Relaxed surfaces of Ca2GaSbS5 (Pnma)

Miller indices refer to the conventional cell with roughly a = 11.7 Å, b = 8.3 Å, c = 8.6 Å. A slab's termination, or an adsorbate's site, needn't be the most stable one. Unless it was free, the lattice is the bulk crystal's, which may come from another functional.

A (011) slab (16 Ca, 8 Ga, 40 S and 8 Sb atoms), relaxed in r2SCAN+rVV10 with the first 28 atoms held:
72
Lattice="11.5291 0 0 0 12.0635 0 0 0 25.8496" pbc="T T F"
S 0.917 1.168 10.715
Ca 3.841 1.561 10.659
S 4.847 7.199 10.715
Ca 1.924 7.593 10.659
Sb 11.181 3.632 11.616
S 5.739 3.682 11.569
S 0.026 9.714 11.569
Sb 6.112 9.663 11.616
S 6.682 0.099 11.716
S 10.612 6.131 11.716
Ca 9.605 0.018 12.105
Ca 7.688 6.05 12.105
S 8.964 2.88 12.32
S 8.329 8.912 12.32
S 3.2 1.591 13.529
S 2.565 7.623 13.529
Ca 3.841 4.453 13.744
Ca 1.924 10.485 13.744
S 0.917 4.372 14.133
S 4.847 10.404 14.133
Sb 5.417 0.839 14.233
Sb 0.348 6.871 14.233
S 11.503 0.789 14.281
S 5.79 6.821 14.281
S 6.682 3.304 15.135
S 10.612 9.335 15.135
Ca 9.605 2.91 15.19
Ca 7.688 8.942 15.19
S 2.634 2.166 7.844
S 3.13 8.198 7.844
S 4.662 4.807 8.014
S 1.103 10.839 8.014
Sb 0.474 1.208 8.203
Ca 1.807 4.856 8.167
Sb 5.291 7.24 8.203
Ca 3.958 10.887 8.167
S 5.786 1.242 8.44
S 11.507 7.274 8.44
S 10.625 3.687 9.069
S 6.668 9.719 9.069
Ga 10.136 5.888 9.434
S 7.924 5.954 9.379
Ga 7.158 11.92 9.434
S 9.37 11.986 9.379
Ca 7.734 3.102 9.659
Ca 9.559 9.133 9.659
Ga 4.48 4.967 10.268
Ga 1.284 10.999 10.268
S 2.33 4.77 10.855
S 3.435 10.802 10.855
S 9.199 5.733 14.995
S 8.094 11.765 14.995
Ga 7.049 5.536 15.582
Ga 10.245 11.568 15.582
Ca 1.97 1.369 16.19
Ca 3.795 7.401 16.19
Ga 1.393 4.615 16.415
Ga 4.371 10.647 16.415
S 3.605 4.549 16.471
S 2.159 10.581 16.471
S 4.861 0.784 16.781
S 0.904 6.815 16.781
S 0.022 3.229 17.41
S 5.743 9.261 17.41
Sb 6.238 3.263 17.646
Sb 11.056 9.295 17.646
Ca 9.722 5.647 17.682
Ca 7.572 11.679 17.682
S 6.868 5.696 17.835
S 10.426 11.728 17.835
S 8.399 2.305 18.005
S 8.895 8.337 18.005

A (010) slab (16 Ca, 8 Ga, 40 S and 8 Sb atoms), relaxed in r2SCAN+rVV10 with the first 28 atoms held:
72
Lattice="8.8017 0 0 0 11.5291 0 0 0 31.4157" pbc="T T F"
S 3.146 2.259 13.645
S 7.485 3.2 13.645
Ga 2.824 4.455 13.645
Sb 8.515 5.417 13.645
S 4.619 5.739 13.645
S 1.255 8.024 13.645
S 5.718 8.964 13.645
Ga 1.576 10.219 13.645
Sb 4.688 11.181 13.645
S 8.584 11.503 13.645
S 1.468 4.847 15.428
S 2.933 10.612 15.428
Ca 1.143 1.924 15.656
Ca 3.258 7.688 15.656
Ca 5.544 3.841 15.76
Ca 7.659 9.605 15.76
S 5.869 0.917 15.988
S 7.333 6.682 15.988
S 0.218 0.026 17.77
Sb 4.114 0.348 17.77
Ga 7.225 1.31 17.77
S 3.084 2.565 17.77
S 7.547 3.505 17.77
S 4.183 5.79 17.77
Sb 0.287 6.112 17.77
Ga 5.977 7.074 17.77
S 1.317 8.329 17.77
S 5.656 9.27 17.77
S 5.862 0.928 7.591
S 7.341 6.693 7.591
Ca 5.268 3.688 8.192
Ca 7.935 9.453 8.192
Sb 4.082 0.299 9.421
Ga 7.25 1.257 9.392
Sb 0.319 6.064 9.421
Ga 5.953 7.021 9.392
S 3.258 2.571 9.719
S 4.182 5.739 9.662
S 1.143 8.336 9.719
S 0.219 11.504 9.662
S 7.467 3.437 9.761
S 5.735 9.202 9.761
S 5.814 0.705 11.151
S 7.389 6.47 11.151
Ca 1.052 1.972 11.592
Ca 3.348 7.736 11.592
Ca 5.398 3.646 11.696
Ca 7.805 9.41 11.696
S 1.455 4.854 11.859
S 2.946 10.619 11.859
S 5.856 0.911 19.557
S 7.346 6.675 19.557
Ca 0.997 2.119 19.72
Ca 3.404 7.883 19.72
Ca 5.453 3.793 19.824
Ca 7.749 9.557 19.824
S 1.413 5.059 20.265
S 2.988 10.824 20.265
S 3.066 2.327 21.655
S 7.658 3.193 21.696
S 1.335 8.092 21.655
S 5.544 8.958 21.696
S 8.583 0.025 21.754
S 4.619 5.79 21.754
Ga 2.849 4.508 22.023
Sb 8.483 5.465 21.995
Ga 1.552 10.272 22.023
Sb 4.72 11.23 21.995
Ca 0.867 2.076 23.224
Ca 3.534 7.841 23.224
S 1.461 4.836 23.825
S 2.94 10.601 23.825

A (100) slab (8 Ca, 4 Ga, 20 S and 4 Sb atoms), relaxed in r2SCAN+rVV10 with the first 16 atoms held:
36
Lattice="8.2497 0 0 0 8.8017 0 0 0 26.4974" pbc="T T F"
S 6.187 5.656 10.99
Ca 4.177 7.659 11.325
Ca 8.198 7.659 11.325
Ga 2.062 1.576 11.939
S 0.28 2.933 12.331
S 3.845 2.933 12.331
Sb 2.062 4.688 12.901
S 2.062 8.584 13.223
S 6.187 0.218 13.275
Sb 6.187 4.114 13.597
S 4.405 5.869 14.166
S 7.969 5.869 14.166
Ga 6.187 7.225 14.559
Ca 0.052 1.143 15.172
Ca 4.073 1.143 15.172
S 2.062 3.146 15.508
S 6.187 4.008 7.795
Sb 6.187 0.292 7.934
S 4.412 7.44 8.371
S 7.963 7.44 8.371
Ga 6.187 6.017 8.697
S 2.062 1.436 9.69
Ca 4.234 3.371 9.682
Ca 8.141 3.371 9.682
S 6.187 1.216 10.176
S 2.062 5.632 10.596
S 6.187 3.17 15.901
S 2.062 7.586 16.321
Ca 0.109 5.43 16.815
Ca 4.016 5.43 16.815
S 6.187 7.365 16.807
Ga 2.062 2.784 17.8
S 0.287 1.362 18.126
S 3.838 1.362 18.126
Sb 2.062 8.51 18.564
S 2.062 4.793 18.703

A (210) slab (24 Ca, 12 Ga, 60 S and 12 Sb atoms), relaxed in r2SCAN+rVV10 with the first 36 atoms held:
108
Lattice="8.8017 0 0 0 20.1283 0 0 0 27.8548" pbc="T T F"
S 1.255 2.905 12.235
S 3.146 12.969 12.235
Ca 7.659 5.544 12.321
Ca 5.544 15.608 12.321
S 7.333 0.216 12.477
S 5.869 10.28 12.477
S 0.218 8.309 12.767
S 4.183 18.373 12.767
S 5.718 3.444 13.006
Sb 4.114 8.493 13.031
S 7.485 13.508 13.006
Sb 0.287 18.558 13.031
Ca 3.258 1.065 13.112
Ca 1.143 11.129 13.112
S 2.933 5.848 13.336
S 1.468 15.913 13.336
Ga 7.225 9.045 13.82
Ga 5.977 19.109 13.82
Ga 1.576 4.163 14.035
Ga 2.824 14.227 14.035
S 5.869 7.359 14.519
S 7.333 17.423 14.519
Ca 7.659 2.078 14.743
Ca 5.544 12.142 14.743
Sb 4.688 4.714 14.824
S 3.084 9.763 14.848
Sb 8.515 14.778 14.824
S 1.317 19.827 14.848
S 8.584 4.898 15.088
S 4.619 14.962 15.088
S 2.933 2.927 15.378
S 1.468 12.991 15.378
Ca 1.143 7.663 15.534
Ca 3.258 17.727 15.534
S 5.656 0.238 15.62
S 7.547 10.302 15.62
S 7.205 7.027 7.443
S 5.998 17.091 7.443
S 0.745 9.534 7.832
S 3.656 19.598 7.832
Ca 5.659 1.499 7.874
Sb 0.146 5.325 7.887
Ca 7.544 11.563 7.874
Sb 4.254 15.389 7.887
S 3.713 5.405 8.03
S 0.688 15.469 8.03
S 5.496 9.869 8.44
S 7.706 19.933 8.44
S 1.497 2.584 8.611
S 2.904 12.648 8.611
S 7.112 3.832 8.667
Ga 5.779 5.769 8.692
S 6.09 13.896 8.667
Ga 7.424 15.833 8.692
Ca 3.087 7.986 8.84
Ca 1.314 18.05 8.84
Ga 2.912 0.963 9.306
Ga 1.489 11.027 9.306
Ca 7.674 8.524 9.931
Ca 5.528 18.588 9.931
Sb 8.57 1.491 10.07
S 0.802 6.241 10.076
Sb 4.632 11.555 10.07
S 3.599 16.305 10.076
S 4.663 1.796 10.401
S 8.539 11.86 10.401
Ca 3.138 4.372 10.649
Ca 1.263 14.436 10.649
S 5.644 6.683 10.766
S 2.813 9.908 10.824
S 7.558 16.747 10.766
S 1.588 19.972 10.824
S 5.989 3.299 17.031
S 7.214 13.363 17.031
S 3.157 6.524 17.089
S 1.244 16.589 17.089
Ca 5.664 8.835 17.206
Ca 7.539 18.899 17.206
S 0.262 1.347 17.454
S 4.139 11.411 17.454
Sb 4.17 1.652 17.785
S 8 6.966 17.779
Sb 0.231 11.716 17.785
S 5.203 17.03 17.779
Ca 1.127 4.683 17.924
Ca 3.274 14.747 17.924
Ga 7.313 2.18 18.549
Ga 5.89 12.244 18.549
Ca 5.715 5.221 19.015
Ca 7.488 15.286 19.015
S 5.898 0.559 19.244
Ga 3.023 7.439 19.163
S 1.689 9.376 19.188
S 7.305 10.623 19.244
Ga 1.378 17.503 19.163
S 2.711 19.44 19.188
S 3.305 3.339 19.415
S 1.096 13.403 19.415
S 5.089 7.802 19.824
S 8.114 17.866 19.824
Ca 1.258 1.644 19.981
S 8.057 3.673 20.023
Sb 8.655 7.882 19.967
Ca 3.143 11.708 19.981
S 5.145 13.738 20.023
Sb 4.547 17.946 19.967
S 1.597 6.181 20.412
S 2.804 16.245 20.412

A (110) slab (16 Ca, 8 Ga, 40 S and 8 Sb atoms), relaxed in r2SCAN+rVV10 with the first 30 atoms held:
72
Lattice="8.8017 0 0 0 14.1766 0 0 0 29.1633" pbc="T T F"
S 5.869 7.559 11.989
Ga 2.824 11.799 12.142
Ca 1.143 8.57 12.305
Ca 3.258 1.422 12.389
Sb 8.515 12.581 12.702
S 0.218 5.797 12.919
S 4.619 12.843 12.889
Sb 4.114 6.058 13.107
Ca 7.659 3.041 13.42
Ca 5.544 10.069 13.504
Ga 7.225 6.841 13.667
S 1.468 11.081 13.82
S 1.255 0.524 14.219
S 2.933 3.666 14.276
S 3.084 7.861 14.397
S 5.718 1.289 14.766
S 5.869 5.485 14.888
S 7.547 8.626 14.944
S 7.333 12.247 15.343
Ga 1.576 2.31 15.497
Ca 1.143 6.11 15.743
Ca 3.258 13.258 15.659
Sb 4.688 3.092 16.056
S 8.584 3.354 16.244
S 4.183 10.485 16.274
Sb 0.287 10.746 16.461
Ca 5.544 7.729 16.775
Ca 7.659 0.58 16.859
Ga 5.977 11.529 17.021
S 2.933 1.592 17.174
S 2.602 8.516 7.547
S 1.625 4.809 7.707
S 5.511 5.943 8.192
S 7.324 3.303 8.564
Ga 1.499 6.895 8.716
Sb 0.855 2.667 8.816
Sb 4.606 7.975 9.036
Ca 1.137 10.427 9.398
Ca 3.779 4.229 9.538
S 4.321 1.164 9.646
S 8.614 8.007 9.695
Ga 6.253 2.161 10.232
Ca 7.378 5.615 10.322
S 2.989 6.732 10.507
Ca 5.79 13.136 10.505
S 1.46 13.063 10.845
S 3.273 9.952 11.024
S 1.454 3.295 11.062
S 7.463 10.838 11.269
S 7.557 0.799 11.386
S 5.636 3.838 11.663
S 3.165 5.313 17.5
S 1.244 8.352 17.777
S 1.339 12.489 17.894
S 7.348 5.855 18.101
S 5.529 13.376 18.139
S 7.341 10.264 18.319
S 5.812 2.419 18.656
Ca 3.012 10.191 18.658
Ca 1.424 3.535 18.842
Ga 2.549 6.99 18.931
S 0.188 1.144 19.468
S 4.48 7.987 19.518
Ca 5.023 4.922 19.626
Ca 7.665 12.901 19.765
Sb 4.196 1.176 20.128
Sb 7.946 6.484 20.347
Ga 7.302 2.255 20.448
S 1.478 5.847 20.599
S 3.291 3.208 20.971
S 7.177 4.342 21.457
S 6.2 0.635 21.616

A (111) slab (24 Ca, 12 Ga, 60 S and 12 Sb atoms), relaxed in r2SCAN+rVV10 with the first 56 atoms held:
108
Lattice="12.0635 0 0 5.6416 13.0057 0 0 0 32.7654" pbc="T T F"
S 13.338 8.85 12.658
S 14.402 12.335 12.846
Ca 10.502 9.102 12.899
Ga 7.072 9.793 12.902
Ca 3.122 0.196 13.361
S 4.864 9.968 13.414
Ga 12.193 12.51 13.358
S 0.286 0.448 13.602
S 6.317 1.553 14.179
Ca 9.153 1.895 14.248
S 11.274 3.998 14.32
Sb 5.192 4.352 14.451
S 7.692 4.903 14.626
S 8.381 10.363 14.584
S 2.728 2.813 14.664
Ca 13.642 5.975 14.747
Ga 12.584 2.292 14.813
Sb 14.463 10.673 14.799
S 4.441 6.643 14.853
S 10.473 7.206 15.147
S 11.964 11.131 15.151
Ca 7.611 7.674 15.634
Ca 6.013 11.843 15.962
S 13.723 8.386 16.445
S 15.215 12.312 16.449
S 9.183 12.875 16.743
Ca 6.404 0.537 16.849
Ga 7.462 4.22 16.782
Sb 11.224 8.845 16.797
S 5.254 3.699 16.931
S 12.354 1.609 16.97
S 5.243 9.154 17.012
Sb 2.79 2.16 17.145
S 8.772 2.513 17.276
Ca 10.892 4.617 17.348
S 13.729 4.959 17.416
S 7.697 6.064 17.993
Ca 4.861 6.316 18.235
Ga 13.494 7.007 18.238
S 8.76 9.549 18.181
S 11.286 7.183 18.75
Ga 6.552 9.725 18.694
Ca 15.185 10.416 18.697
S 12.349 10.668 18.938
S 6.317 11.773 19.515
Ca 9.153 12.115 19.584
S 5.633 1.213 19.655
Sb 11.614 1.566 19.787
S 14.803 7.578 19.92
S 9.15 0.027 20
S 2.05 2.117 19.962
Ca 8.001 3.189 20.082
Sb 8.822 7.887 20.134
Ga 12.584 12.512 20.149
S 10.863 3.857 20.188
S 4.831 4.42 20.482
S 2.735 2.121 7.304
Ga 12.757 2.304 8.114
S 5.657 3.015 8.628
S 0.284 0.265 8.868
S 12.316 4.198 8.982
Sb 11.018 7.127 9.039
Sb 2.76 0.36 9.146
S 13.447 7.726 9.145
S 4.96 6.786 9.194
Ca 3.182 4.314 9.33
Ga 6.255 4.995 9.34
S 8.43 5.62 9.325
Ca 7.416 8.315 9.779
S 10.193 9.261 9.867
S 15.849 9.892 9.963
Ca 13.106 10.275 10.394
S 2.876 1.925 11.039
S 7.263 10.982 10.959
Ca 6.124 1.951 11.121
Ga 13.259 7.051 11.312
S 11.095 6.272 11.393
Sb 16.826 11.538 11.351
S 9.091 2.529 11.47
Ca 12.079 3.374 11.61
S 10.931 12.092 11.593
S 5.983 4.604 11.727
Sb 8.493 4.896 11.771
S 2.43 5.326 12.001
Ca 4.561 7.357 12.029
S 7.447 7.658 12.434
S 6.345 8.325 20.493
Ca 13.956 4.886 20.757
Ca 12.495 8.918 21.197
S 15.827 10.164 21.841
S 7.852 5.641 21.889
S 9.508 9.408 21.933
Ca 6.522 10.86 22
Ga 1.859 1.468 22.207
S 11.702 0.969 22.317
Ca 4.977 2.133 22.348
Sb 5.422 5.901 22.34
S 12.402 11.626 22.29
S 12.142 6.421 22.372
Sb 14.81 12.26 22.448
S 8.823 12.723 22.42
S 7.802 2.1 22.553
Ca 11.506 3.771 23.068
S 2.252 3.423 23.188
Ca 9.814 6.989 23.431
Ga 7.855 3.999 23.69
S 5.638 4.303 24.225
S 9.596 4.658 24.875
